Relaxed crystal structures

Na6Au7 (R-3m), relaxed in r2SCAN:
{"group": "R-3m", "cell": {"a": 5.6, "c": 30.024}, "sites": [["Au", "3a", 0, 0, 0], ["Au", "18h", 0.8339, 0.1661, 0.2551], ["Na", "6c", 0, 0, 0.167], ["Na", "6c", 0, 0, 0.3454], ["Na", "6c", 0, 0, 0.4455]]}

Na5Au3 (I4/mcm), relaxed in r2SCAN:
{"group": "I4/mcm", "cell": {"a": 11.632, "c": 5.452}, "sites": [["Au", "4a", 0, 0, 0.25], ["Au", "8h", 0.1616, 0.6616, 0], ["Na", "4b", 0, 0.5, 0.25], ["Na", "16k", 0.0824, 0.2181, 0]]}

Na11Au9 (R-3m), relaxed in r2SCAN:
{"group": "R-3m", "cell": {"a": 5.639, "c": 46.785}, "sites": [["Na", "3a", 0, 0, 0], ["Au", "18h", 0.8345, 0.1655, 0.2821], ["Au", "9d", 0.5, 0, 0.5], ["Na", "6c", 0, 0, 0.1085], ["Na", "6c", 0, 0, 0.2244], ["Na", "6c", 0, 0, 0.3416], ["Na", "6c", 0, 0, 0.4044], ["Na", "6c", 0, 0, 0.4715]]}

Na10Pt3Au7 (R-3m), relaxed in r2SCAN:
{"group": "R-3m", "cell": {"a": 5.532, "c": 45.882}, "sites": [["Au", "3a", 0, 0, 0], ["Au", "18h", 0.8338, 0.1662, 0.2815], ["Pt", "9d", 0.5, 0, 0.5], ["Na", "6c", 0, 0, 0.1111], ["Na", "6c", 0, 0, 0.2226], ["Na", "6c", 0, 0, 0.3407], ["Na", "6c", 0, 0, 0.4057], ["Na", "6c", 0, 0, 0.4724]]}

Na11Pt2Au7 (C2/m), relaxed in r2SCAN:
{"group": "C2/m", "cell": {"a": 9.661, "b": 5.593, "c": 15.753, "beta": 101.75}, "sites": [["Na", "2a", 0, 0, 0], ["Na", "4i", 0.1149, 0, 0.3324], ["Na", "4i", 0.2258, 0, 0.6666], ["Na", "4i", 0.3422, 0, 0.0269], ["Na", "4i", 0.4063, 0, 0.2169], ["Na", "4i", 0.4725, 0, 0.4173], ["Au", "4i", 0.1147, 0, 0.8434], ["Au", "8j", 0.3636, 0.2485, 0.8444], ["Au", "2c", 0, 0, 0.5], ["Pt", "4f", 0.25, 0.25, 0.5]]}

Na11Pd2Au7 (C2/m), relaxed in r2SCAN:
{"group": "C2/m", "cell": {"a": 9.699, "b": 5.621, "c": 15.772, "beta": 101.77}, "sites": [["Na", "2a", 0, 0, 0], ["Na", "4i", 0.1124, 0, 0.3305], ["Na", "4i", 0.2245, 0, 0.6683], ["Na", "4i", 0.342, 0, 0.026], ["Na", "4i", 0.4057, 0, 0.2159], ["Na", "4i", 0.4722, 0, 0.4164], ["Au", "4i", 0.1152, 0, 0.8441], ["Au", "8j", 0.364, 0.2484, 0.8449], ["Au", "2c", 0, 0, 0.5], ["Pd", "4f", 0.25, 0.25, 0.5]]}

Na11Pd2Au7 (Cm), relaxed in r2SCAN:
{"group": "Cm", "cell": {"a": 9.705, "b": 5.611, "c": 15.785, "beta": 101.58}, "sites": [["Na", "2a", 0, 0, 0], ["Na", "2a", 0.104, 0, 0.3318], ["Na", "2a", 0.8893, 0, 0.677], ["Na", "2a", 0.2151, 0, 0.6762], ["Na", "2a", 0.775, 0, 0.333], ["Na", "2a", 0.3358, 0, 0.0238], ["Na", "2a", 0.6561, 0, 0.9747], ["Na", "2a", 0.4015, 0, 0.217], ["Na", "2a", 0.5886, 0, 0.7892], ["Na", "2a", 0.4684, 0, 0.4198], ["Na", "2a", 0.5237, 0, 0.5893], ["Pd", "2a", 0.1091, 0, 0.8463], ["Au", "2a", 0.8805, 0, 0.1556], ["Au", "4b", 0.3575, 0.2486, 0.8476], ["Au", "4b", 0.6321, 0.2483, 0.1565], ["Pd", "2a", -0.0041, 0, 0.5038], ["Au", "4b", 0.2461, 0.25, 0.5045]]}

Na11Pt2Au7 (Cm), relaxed in r2SCAN:
{"group": "Cm", "cell": {"a": 9.672, "b": 5.603, "c": 15.733, "beta": 102}, "sites": [["Na", "2a", 0, 0, 0], ["Na", "2a", 0.1025, 0, 0.3326], ["Na", "2a", 0.8951, 0, 0.6761], ["Na", "2a", 0.2143, 0, 0.6755], ["Na", "2a", 0.7768, 0, 0.3338], ["Na", "2a", 0.3328, 0, 0.0215], ["Na", "2a", 0.6531, 0, 0.9712], ["Na", "2a", 0.4004, 0, 0.2161], ["Na", "2a", 0.5922, 0, 0.7873], ["Na", "2a", 0.4686, 0, 0.4193], ["Na", "2a", 0.5254, 0, 0.5882], ["Pt", "2a", 0.1132, 0, 0.8464], ["Au", "2a", 0.8791, 0, 0.1552], ["Au", "4b", 0.3616, 0.2486, 0.8462], ["Au", "4b", 0.631, 0.2481, 0.157], ["Pt", "2a", -0.003, 0, 0.5036], ["Au", "4b", 0.2472, 0.25, 0.5043]]}

Na3PtAu2 (Cmcm), relaxed in r2SCAN:
{"group": "Cmcm", "cell": {"a": 5.525, "b": 9.491, "c": 9.351}, "sites": [["Na", "4a", 0, 0, 0], ["Na", "8f", 0, 0.3298, 0.08], ["Pt", "4c", 0, 0.8299, 0.25], ["Au", "8g", 0.2542, 0.0832, 0.25]]}

Na11Pt2Au7 (Cm), relaxed in PBEsol:
{"group": "Cm", "cell": {"a": 9.587, "b": 5.555, "c": 15.828, "beta": 101.71}, "sites": [["Na", "2a", 0, 0, 0], ["Na", "2a", 0.1027, 0, 0.3318], ["Na", "2a", 0.8946, 0, 0.676], ["Na", "2a", 0.2144, 0, 0.6753], ["Na", "2a", 0.7766, 0, 0.3329], ["Na", "2a", 0.3342, 0, 0.0248], ["Na", "2a", 0.6528, 0, 0.9686], ["Na", "2a", 0.4017, 0, 0.2187], ["Na", "2a", 0.5909, 0, 0.7843], ["Na", "2a", 0.4686, 0, 0.4185], ["Na", "2a", 0.5253, 0, 0.5878], ["Pt", "2a", 0.1129, 0, 0.8464], ["Au", "2a", 0.8795, 0, 0.155], ["Au", "4b", 0.3614, 0.2487, 0.8465], ["Au", "4b", 0.6312, 0.2483, 0.1563], ["Pt", "2a", -0.003, 0, 0.5032], ["Au", "4b", 0.2472, 0.25, 0.5038]]}
